Relaxed structures from a DFT study of interstitial Cu at the 30° Shockley partial in Ge (Fd-3m)

They can include metastable forms and reference structures, such as a clean host or a free molecule. Learned potentials proposed many of the starting structures, and made any amorphous part.

The defect in the dipole's cell (CuGe576, charge +1), relaxed in r2SCAN:
577
Lattice="21.4749 -19.7064 0.976 20.3655 19.7064 -0.8394 0 0 16.0607" pbc="T T T"
Ge 12.517 9.42 -0.334
Ge 28.771 10.258 -0.281
Ge 17.226 6.145 -0.161
Ge 26.489 6.967 -0.188
Ge 26.472 9.417 -0.198
Ge 14.856 10.233 -0.213
Ge 14.885 12.703 -0.187
Ge 21.94 2.861 -0.053
Ge 17.279 3.688 -0.093
Ge 24.241 3.69 -0.079
Ge 24.185 6.143 -0.136
Ge 19.547 6.96 -0.133
Ge 19.527 9.418 -0.148
Ge 21.846 10.236 -0.144
Ge 21.855 12.694 -0.113
Ge 17.224 13.515 -0.121
Ge 24.17 13.515 -0.141
Ge 24.208 15.972 -0.074
Ge 17.286 15.976 -0.041
Ge 19.625 16.808 -0.019
Ge 19.745 -0.416 0.087
Ge 15.201 0.405 0.073
Ge 22.044 0.406 0.063
Ge 12.937 -0.429 0.154
Ge 12.972 -2.899 0.287
Ge 26.893 -2.875 0.271
Ge 29.328 -6.955 0.43
Ge 10.75 -6.3 0.46
Ge 31.667 -6.108 0.535
Ge 10.743 -3.894 0.46
Ge 31.685 -3.613 0.499
Ge 8.412 -7.017 0.585
Ge 6.144 -2.894 0.703
Ge 34.051 -2.838 0.887
Ge 6.206 -0.409 0.879
Ge 3.949 0.428 0.978
Ge 41.299 -0.427 1.112
Ge 39.015 0.417 1.174
Ge 4.236 2.886 1.205
Ge 34.264 -0.387 1.348
Ge 6.605 3.686 1.284
Ge 6.65 6.153 1.371
Ge 34.57 3.773 1.503
Ge 34.59 6.211 1.545
Ge 8.999 6.937 1.582
Ge 11.349 10.263 1.645
Ge 32.265 3.009 1.744
Ge 13.714 6.136 1.749
Ge 29.952 7.022 1.683
Ge 29.946 9.462 1.696
Ge 9.602 -0.653 1.794
Ge 11.437 2.81 1.755
Ge 13.756 3.67 1.833
Ge 27.661 6.165 1.809
Ge 16.042 6.959 1.83
Ge 16.032 9.422 1.81
Ge 25.314 10.231 1.82
Ge 25.315 12.68 1.846
Ge 18.458 2.863 1.939
Ge 25.404 2.868 1.933
Ge 20.769 3.683 1.944
Ge 27.69 3.713 1.903
Ge 20.712 6.138 1.884
Ge 23.024 6.959 1.873
Ge 23.003 9.413 1.86
Ge 18.36 10.237 1.857
Ge 18.378 12.698 1.89
Ge 20.704 13.518 1.905
Ge 30.091 -0.409 2.046
Ge 25.553 0.413 2.021
Ge 20.757 15.976 1.981
Ge 23.079 16.807 1.959
Ge 16.288 -0.419 2.135
Ge 23.251 -0.42 2.058
Ge 11.751 0.383 2.134
Ge 18.587 0.409 2.092
Ge 18.773 -16.817 2.198
Ge 21.095 -15.986 2.175
Ge 21.142 -13.527 2.249
Ge 21.067 -3.691 2.21
Ge 16.424 -2.874 2.226
Ge 23.38 -2.873 2.216
Ge 16.533 -12.684 2.308
Ge 23.468 -12.709 2.266
Ge 16.529 -10.234 2.334
Ge 23.482 -10.248 2.298
Ge 18.841 -9.418 2.294
Ge 25.812 -9.436 2.346
Ge 18.815 -6.964 2.28
Ge 25.798 -6.972 2.326
Ge 14.177 -6.162 2.348
Ge 21.128 -6.147 2.27
Ge 14.131 -3.708 2.292
Ge 28.084 -3.688 2.328
Ge 28.127 -6.154 2.408
Ge 9.584 -3.009 2.434
Ge 30.406 -2.836 2.417
Ge 32.24 0.64 2.355
Ge 30.495 -10.283 2.514
Ge 11.9 -9.454 2.458
Ge 11.885 -7.016 2.481
Ge 32.848 -6.958 2.58
Ge 7.257 -6.214 2.612
Ge 7.279 -3.776 2.656
Ge 35.196 -6.168 2.786
Ge 7.581 0.375 2.803
Ge 35.246 -3.701 2.877
Ge 37.613 -2.897 2.951
Ge 2.834 -0.427 2.979
Ge 0.551 0.416 3.04
Ge 37.898 -0.439 3.174
Ge 35.641 0.401 3.271
Ge 7.804 2.823 3.273
Ge 35.704 2.886 3.455
Ge 10.178 6.079 3.626
Ge 33.433 7.018 3.57
Ge 10.175 3.583 3.688
Ge 31.093 3.892 3.712
Ge 31.096 6.298 3.695
Ge 12.513 6.936 3.728
Ge 12.518 9.42 3.683
Ge 28.788 10.244 3.735
Ge 26.5 6.976 3.827
Ge 26.477 9.426 3.818
Ge 14.854 10.239 3.805
Ge 14.877 12.711 3.834
Ge 14.951 2.854 3.885
Ge 28.87 2.888 3.885
Ge 17.272 3.68 3.925
Ge 24.244 3.687 3.938
Ge 17.219 6.14 3.855
Ge 24.197 6.143 3.878
Ge 19.541 6.957 3.883
Ge 19.526 9.416 3.866
Ge 21.846 10.237 3.87
Ge 21.862 12.695 3.9
Ge 17.217 13.517 3.901
Ge 24.18 13.516 3.871
Ge 24.228 15.975 3.936
Ge 28.898 0.417 4.014
Ge 21.944 2.863 3.963
Ge 17.272 15.978 3.985
Ge 19.609 16.808 4.004
Ge 19.794 -0.414 4.088
Ge 26.636 -0.419 4.082
Ge 15.076 0.402 4.122
Ge 22.093 0.409 4.064
Ge 22.225 -16.818 4.174
Ge 17.641 -15.978 4.228
Ge 24.564 -15.988 4.197
Ge 17.595 -3.694 4.233
Ge 24.558 -3.699 4.248
Ge 19.897 -2.869 4.206
Ge 12.769 -0.454 4.233
Ge 17.676 -13.522 4.295
Ge 24.622 -13.527 4.277
Ge 19.992 -12.701 4.267
Ge 26.962 -12.717 4.343
Ge 19.996 -10.243 4.298
Ge 22.316 -9.427 4.302
Ge 15.348 -6.969 4.343
Ge 22.293 -6.969 4.287
Ge 24.615 -6.157 4.316
Ge 17.654 -6.148 4.289
Ge 12.974 -2.901 4.309
Ge 26.872 -2.867 4.29
Ge 13.072 -10.258 4.434
Ge 26.987 -10.247 4.368
Ge 15.372 -9.419 4.351
Ge 29.336 -6.953 4.443
Ge 29.327 -9.436 4.491
Ge 10.703 -6.169 4.485
Ge 31.675 -6.102 4.544
Ge 10.686 -3.707 4.492
Ge 31.692 -3.608 4.488
Ge 8.409 -7.015 4.601
Ge 6.187 -2.924 4.709
Ge 6.403 -0.458 4.825
Ge 34.08 -2.859 4.881
Ge 4.102 0.408 4.942
Ge 32.313 0.637 4.931
Ge 41.232 -0.427 5.172
Ge 38.946 0.415 5.245
Ge 4.259 2.876 5.208
Ge 34.452 -0.425 5.251
Ge 6.62 3.678 5.279
Ge 6.66 6.148 5.375
Ge 34.591 3.782 5.481
Ge 34.597 6.218 5.549
Ge 32.298 2.989 5.605
Ge 9.005 6.937 5.592
Ge 29.949 7.027 5.737
Ge 29.944 9.463 5.738
Ge 11.348 10.267 5.66
Ge 11.405 2.792 5.785
Ge 13.703 6.123 5.769
Ge 27.66 6.164 5.829
Ge 16.035 6.95 5.846
Ge 16.029 9.416 5.822
Ge 25.312 10.229 5.837
Ge 30.269 -0.372 5.93
Ge 13.739 3.652 5.854
Ge 27.697 3.71 5.879
Ge 20.715 6.139 5.896
Ge 23.026 6.958 5.884
Ge 23.002 9.411 5.873
Ge 18.36 10.231 5.871
Ge 18.383 12.693 5.901
Ge 25.309 12.678 5.868
Ge 20.709 13.517 5.916
Ge 18.461 2.864 5.952
Ge 25.408 2.868 5.953
Ge 20.77 3.683 5.957
Ge 20.765 15.975 5.988
Ge 23.09 16.809 5.965
Ge 16.326 -0.421 6.099
Ge 23.219 -0.42 6.108
Ge 18.616 0.41 6.073
Ge 25.506 0.413 6.081
Ge 18.759 -16.818 6.219
Ge 21.084 -15.984 6.196
Ge 21.064 -3.692 6.228
Ge 16.428 -2.876 6.232
Ge 23.374 -2.874 6.233
Ge 21.137 -13.525 6.268
Ge 16.537 -12.68 6.316
Ge 23.463 -12.703 6.284
Ge 16.53 -10.231 6.348
Ge 23.483 -10.242 6.314
Ge 18.841 -9.417 6.311
Ge 18.813 -6.963 6.3
Ge 25.806 -6.962 6.339
Ge 21.125 -6.148 6.288
Ge 14.137 -3.712 6.314
Ge 28.102 -3.666 6.332
Ge 11.576 0.357 6.257
Ge 11.899 -9.459 6.444
Ge 25.814 -9.428 6.363
Ge 11.889 -7.023 6.443
Ge 14.181 -6.165 6.355
Ge 28.139 -6.138 6.417
Ge 30.436 -2.807 6.406
Ge 30.496 -10.283 6.527
Ge 32.841 -6.953 6.596
Ge 7.249 -6.22 6.634
Ge 9.551 -2.998 6.584
Ge 7.256 -3.784 6.705
Ge 35.185 -6.162 6.812
Ge 35.229 -3.691 6.908
Ge 2.903 -0.424 6.935
Ge 7.394 0.413 6.928
Ge 37.59 -2.888 6.977
Ge 0.617 0.417 7.009
Ge 37.75 -0.419 7.238
Ge 9.531 -0.646 7.259
Ge 35.45 0.45 7.349
Ge 7.767 2.846 7.307
Ge 35.663 2.916 7.473
Ge 10.169 6.083 7.646
Ge 33.436 7.018 7.579
Ge 10.156 3.59 7.71
Ge 31.149 3.714 7.68
Ge 31.14 6.175 7.691
Ge 12.507 6.937 7.744
Ge 12.517 9.42 7.696
Ge 28.771 10.26 7.749
Ge 26.491 6.967 7.84
Ge 26.472 9.417 7.833
Ge 14.856 10.234 7.817
Ge 14.885 12.703 7.842
Ge 29.062 0.448 7.94
Ge 14.965 2.853 7.898
Ge 28.866 2.896 7.878
Ge 17.279 3.687 7.938
Ge 17.225 6.145 7.869
Ge 24.186 6.143 7.894
Ge 19.546 6.96 7.897
Ge 19.527 9.418 7.883
Ge 21.846 10.236 7.886
Ge 21.855 12.694 7.918
Ge 17.224 13.515 7.908
Ge 24.17 13.516 7.889
Ge 21.939 2.861 7.978
Ge 24.24 3.689 7.95
Ge 17.285 15.976 7.988
Ge 24.207 15.973 7.957
Ge 19.624 16.808 8.011
Ge 19.744 -0.417 8.117
Ge 26.757 -0.415 8.054
Ge 15.201 0.405 8.104
Ge 22.041 0.405 8.093
Ge 22.24 -16.818 8.18
Ge 17.622 -15.981 8.247
Ge 24.577 -15.99 8.201
Ge 19.889 -2.871 8.223
Ge 12.937 -0.429 8.184
Ge 17.666 -13.522 8.311
Ge 24.629 -13.529 8.284
Ge 19.985 -12.703 8.284
Ge 19.997 -10.244 8.313
Ge 22.317 -9.425 8.318
Ge 22.299 -6.966 8.301
Ge 24.622 -6.151 8.329
Ge 17.642 -6.148 8.306
Ge 17.587 -3.692 8.251
Ge 24.565 -3.691 8.259
Ge 12.972 -2.899 8.318
Ge 26.887 -2.866 8.297
Ge 26.969 -12.724 8.353
Ge 26.989 -10.253 8.381
Ge 13.054 -10.241 8.448
Ge 15.365 -9.425 8.366
Ge 15.336 -6.975 8.361
Ge 29.326 -9.437 8.504
Ge 29.33 -6.952 8.457
Ge 10.75 -6.3 8.491
Ge 10.743 -3.894 8.491
Ge 31.671 -3.6 8.5
Ge 8.412 -7.016 8.615
Ge 31.665 -6.097 8.561
Ge 6.144 -2.893 8.733
Ge 34.041 -2.839 8.912
Ge 6.205 -0.408 8.91
Ge 3.949 0.428 9.008
Ge 41.299 -0.426 9.142
Ge 39.016 0.417 9.201
Ge 4.235 2.886 9.235
Ge 6.605 3.686 9.314
Ge 34.274 -0.39 9.368
Ge 6.65 6.153 9.401
Ge 34.571 3.775 9.524
Ge 34.591 6.213 9.566
Ge 8.999 6.937 9.612
Ge 32.262 3.017 9.729
Ge 29.955 7.021 9.693
Ge 29.945 9.459 9.723
Ge 11.349 10.264 9.673
Ge 9.602 -0.652 9.825
Ge 11.436 2.81 9.785
Ge 13.714 6.136 9.779
Ge 27.666 6.162 9.835
Ge 16.031 9.423 9.84
Ge 25.313 10.231 9.849
Ge 13.756 3.67 9.864
Ge 27.704 3.707 9.889
Ge 20.712 6.139 9.914
Ge 16.042 6.959 9.86
Ge 23.024 6.959 9.901
Ge 23.003 9.413 9.89
Ge 18.36 10.237 9.887
Ge 18.378 12.699 9.919
Ge 25.315 12.681 9.876
Ge 20.704 13.518 9.935
Ge 30.083 -0.407 10.03
Ge 25.547 0.411 10.04
Ge 18.457 2.863 9.969
Ge 25.413 2.867 9.957
Ge 20.769 3.683 9.973
Ge 20.756 15.977 10.011
Ge 23.078 16.808 9.99
Ge 23.248 -0.419 10.089
Ge 18.586 0.409 10.122
Ge 18.772 -16.817 10.222
Ge 21.094 -15.985 10.203
Ge 21.067 -3.691 10.24
Ge 23.38 -2.873 10.244
Ge 16.287 -0.419 10.165
Ge 11.751 0.384 10.165
Ge 21.143 -13.527 10.279
Ge 16.533 -12.683 10.336
Ge 23.469 -12.709 10.295
Ge 23.483 -10.247 10.327
Ge 18.841 -9.418 10.324
Ge 18.815 -6.964 10.31
Ge 21.128 -6.146 10.299
Ge 14.131 -3.709 10.323
Ge 28.083 -3.687 10.348
Ge 16.423 -2.875 10.256
Ge 32.229 0.651 10.308
Ge 16.529 -10.234 10.363
Ge 25.812 -9.435 10.376
Ge 25.799 -6.971 10.354
Ge 14.176 -6.163 10.377
Ge 28.128 -6.152 10.436
Ge 30.404 -2.831 10.433
Ge 30.495 -10.283 10.542
Ge 11.899 -9.456 10.486
Ge 11.885 -7.018 10.511
Ge 9.584 -3.009 10.464
Ge 32.847 -6.956 10.603
Ge 7.256 -6.213 10.642
Ge 7.279 -3.775 10.687
Ge 35.195 -6.169 10.815
Ge 7.58 0.375 10.834
Ge 35.243 -3.702 10.901
Ge 37.611 -2.899 10.979
Ge 2.833 -0.426 11.01
Ge 0.549 0.416 11.07
Ge 37.899 -0.44 11.2
Ge 35.643 0.399 11.298
Ge 7.803 2.823 11.304
Ge 35.711 2.884 11.471
Ge 33.436 7.015 11.592
Ge 10.174 3.583 11.718
Ge 31.08 3.896 11.693
Ge 10.178 6.079 11.656
Ge 31.096 6.304 11.71
Ge 12.518 9.421 11.712
Ge 12.513 6.936 11.758
Ge 26.501 6.974 11.849
Ge 26.478 9.425 11.846
Ge 14.854 10.239 11.835
Ge 28.787 10.245 11.76
Ge 14.95 2.854 11.916
Ge 28.861 2.897 11.9
Ge 17.219 6.14 11.886
Ge 24.196 6.144 11.906
Ge 19.541 6.957 11.913
Ge 19.526 9.416 11.897
Ge 21.846 10.237 11.9
Ge 14.877 12.711 11.863
Ge 21.862 12.695 11.93
Ge 17.216 13.517 11.931
Ge 24.18 13.516 11.902
Ge 28.888 0.427 11.995
Ge 21.947 2.863 11.991
Ge 17.272 3.68 11.955
Ge 24.248 3.688 11.96
Ge 17.271 15.978 12.014
Ge 24.228 15.975 11.966
Ge 19.608 16.808 12.034
Ge 19.793 -0.414 12.119
Ge 26.63 -0.423 12.1
Ge 22.09 0.409 12.093
Ge 22.223 -16.818 12.204
Ge 24.563 -15.988 12.228
Ge 19.897 -2.869 12.236
Ge 15.075 0.402 12.153
Ge 17.646 -15.978 12.255
Ge 17.678 -13.521 12.322
Ge 24.622 -13.527 12.307
Ge 19.993 -12.701 12.296
Ge 19.996 -10.242 12.327
Ge 22.316 -9.427 12.331
Ge 22.293 -6.969 12.317
Ge 24.615 -6.158 12.345
Ge 17.654 -6.148 12.319
Ge 17.595 -3.694 12.264
Ge 24.557 -3.699 12.276
Ge 12.974 -2.901 12.34
Ge 26.874 -2.87 12.314
Ge 12.768 -0.454 12.263
Ge 26.962 -12.717 12.374
Ge 26.987 -10.248 12.398
Ge 15.372 -9.419 12.38
Ge 15.348 -6.969 12.373
Ge 13.072 -10.26 12.462
Ge 29.327 -9.438 12.521
Ge 29.336 -6.955 12.47
Ge 10.702 -6.17 12.515
Ge 10.686 -3.707 12.522
Ge 31.695 -3.613 12.504
Ge 8.408 -7.015 12.631
Ge 31.677 -6.107 12.571
Ge 6.187 -2.924 12.739
Ge 34.083 -2.865 12.911
Ge 6.403 -0.458 12.855
Ge 32.341 0.611 12.875
Ge 4.101 0.408 12.973
Ge 41.23 -0.427 13.203
Ge 4.258 2.876 13.239
Ge 34.472 -0.432 13.285
Ge 38.943 0.414 13.275
Ge 6.619 3.678 13.309
Ge 6.659 6.148 13.405
Ge 34.643 3.783 13.521
Ge 32.338 3.041 13.57
Ge 34.602 6.222 13.574
Ge 9.005 6.936 13.623
Ge 29.94 7.032 13.746
Ge 11.348 10.266 13.69
Ge 11.405 2.792 13.815
Ge 13.703 6.123 13.799
Ge 29.944 9.468 13.765
Ge 30.245 -0.476 13.875
Ge 13.739 3.652 13.884
Ge 27.696 3.712 13.901
Ge 20.715 6.139 13.926
Ge 27.653 6.165 13.857
Ge 16.035 6.95 13.876
Ge 23.026 6.958 13.913
Ge 16.029 9.416 13.853
Ge 23.002 9.411 13.903
Ge 18.36 10.232 13.901
Ge 25.312 10.227 13.866
Ge 18.383 12.693 13.931
Ge 25.31 12.676 13.898
Ge 20.709 13.516 13.946
Ge 18.463 2.864 13.981
Ge 25.405 2.874 13.98
Ge 20.773 3.684 13.986
Ge 20.764 15.975 14.018
Ge 23.089 16.808 13.995
Ge 16.326 -0.42 14.13
Ge 23.218 -0.421 14.137
Ge 18.615 0.41 14.104
Ge 25.505 0.418 14.096
Ge 18.759 -16.819 14.248
Ge 21.084 -15.985 14.227
Ge 21.137 -13.526 14.298
Ge 16.543 -12.678 14.345
Ge 23.463 -12.704 14.315
Ge 23.482 -10.243 14.344
Ge 18.843 -9.416 14.341
Ge 18.813 -6.962 14.33
Ge 21.126 -6.147 14.318
Ge 14.137 -3.712 14.344
Ge 21.064 -3.691 14.258
Ge 16.428 -2.876 14.263
Ge 23.375 -2.874 14.262
Ge 11.576 0.357 14.288
Ge 16.532 -10.229 14.377
Ge 25.814 -9.431 14.393
Ge 25.804 -6.966 14.369
Ge 14.182 -6.165 14.385
Ge 28.138 -6.148 14.447
Ge 28.094 -3.679 14.36
Ge 11.901 -9.459 14.473
Ge 11.889 -7.022 14.473
Ge 30.447 -2.875 14.458
Ge 30.496 -10.284 14.558
Ge 32.842 -6.955 14.626
Ge 9.551 -2.998 14.614
Ge 7.249 -6.221 14.664
Ge 7.256 -3.784 14.735
Ge 35.186 -6.165 14.843
Ge 35.231 -3.695 14.94
Ge 37.591 -2.89 15.008
Ge 2.902 -0.424 14.966
Ge 0.616 0.417 15.039
Ge 7.394 0.413 14.958
Cu 31.092 1.482 14.954
Ge 9.531 -0.646 15.289
Ge 37.749 -0.421 15.271
Ge 7.767 2.846 15.338
Ge 35.446 0.445 15.392
Ge 35.673 2.907 15.524
Ge 33.458 7.025 15.611
Ge 10.156 3.59 15.74
Ge 10.169 6.083 15.676
Ge 31.143 6.244 15.714
Ge 31.134 3.787 15.783
Ge 12.507 6.937 15.775
Ge 14.966 2.854 15.928
Ge 28.833 2.918 15.931
Ge 29.05 0.432 16.021
Ge 26.731 -0.425 16.074
Ge 22.239 -16.818 16.212
Ge 24.577 -15.99 16.232
Ge 17.629 -15.981 16.281
Ge 17.666 -13.522 16.343
Ge 24.628 -13.529 16.315
Ge 19.986 -12.702 16.315
Ge 19.997 -10.243 16.344
Ge 22.318 -9.425 16.348
Ge 22.299 -6.965 16.332
Ge 17.644 -6.146 16.336
Ge 17.588 -3.691 16.281
Ge 24.564 -3.69 16.29
Ge 19.89 -2.87 16.253
Ge 26.969 -12.725 16.383
Ge 26.988 -10.254 16.412
Ge 15.369 -9.422 16.397
Ge 15.338 -6.972 16.391
Ge 24.623 -6.151 16.36
Ge 13.057 -10.234 16.479
Ge 29.326 -9.439 16.536
